Relaxed surfaces of ScCrTeO6 (P-31c)

Miller indices refer to the conventional cell with roughly a = 5.0 Å, c = 9.2 Å. A slab's termination, or an adsorbate's site, needn't be the most stable one. Unless it was free, the lattice is the bulk crystal's, which may come from another functional.

A (0001) slab (8 Cr, 48 O, 8 Sc and 8 Te atoms), relaxed in r2SCAN+U with the first 36 atoms held:
72
Lattice="5.0562 0 0 0 8.7575 0 0 0 31.8824" pbc="T T F"
Sc 0 0 12.001
Sc 2.528 4.379 12.001
O 4.205 1.549 13.221
O 1.612 2.867 13.221
O 4.295 4.342 13.221
O 1.677 5.927 13.221
O 4.141 7.246 13.221
O 1.767 8.72 13.221
Cr 2.528 1.46 14.276
Te 0 2.919 14.276
Cr 0 5.838 14.276
Te 2.528 7.298 14.276
O 0.851 1.549 15.331
O 3.444 2.867 15.331
O 0.761 4.342 15.331
O 3.379 5.927 15.331
O 0.916 7.246 15.331
O 3.289 8.72 15.331
Sc 0 0 16.552
Sc 2.528 4.379 16.552
O 1.767 0.037 17.772
O 4.141 1.511 17.772
O 1.677 2.83 17.772
O 4.295 4.416 17.772
O 1.612 5.89 17.772
O 4.205 7.209 17.772
Te 2.528 1.46 18.827
Cr 0 2.919 18.827
Te 0 5.838 18.827
Cr 2.528 7.298 18.827
O 3.289 0.037 19.882
O 0.916 1.511 19.882
O 3.379 2.83 19.882
O 0.761 4.416 19.882
O 3.444 5.89 19.882
O 0.851 7.209 19.882
O 1.953 0.067 8.445
O 4.481 4.446 8.445
O 4.018 1.667 8.458
O 1.595 2.654 8.458
O 1.49 6.046 8.458
O 4.123 7.033 8.457
Sc 2.525 4.377 8.854
Sc 5.053 8.756 8.854
Cr 5.051 2.918 9.512
Cr 2.523 7.297 9.512
Te 2.523 1.452 9.749
Te 5.051 5.831 9.749
O 0.515 1.389 10.524
O 3.467 3.247 10.519
O 1.082 4.152 10.518
O 3.043 5.768 10.524
O 0.939 7.626 10.519
O 3.61 8.531 10.518
Sc 0.007 0.015 21.14
Sc 2.535 4.394 21.14
O 1.648 2.817 22.323
O 4.266 4.348 22.316
O 4.176 7.196 22.323
O 1.738 8.727 22.316
O 4.207 1.521 22.356
O 1.679 5.9 22.356
Te 0.004 2.936 23.374
Te 2.533 7.315 23.374
Cr 2.528 1.534 23.535
Cr 0 5.913 23.535
O 3.051 0.041 24.42
O 3.423 2.716 24.418
O 0.523 4.419 24.42
O 0.895 7.095 24.418
O 0.96 1.703 24.462
O 3.488 6.082 24.462
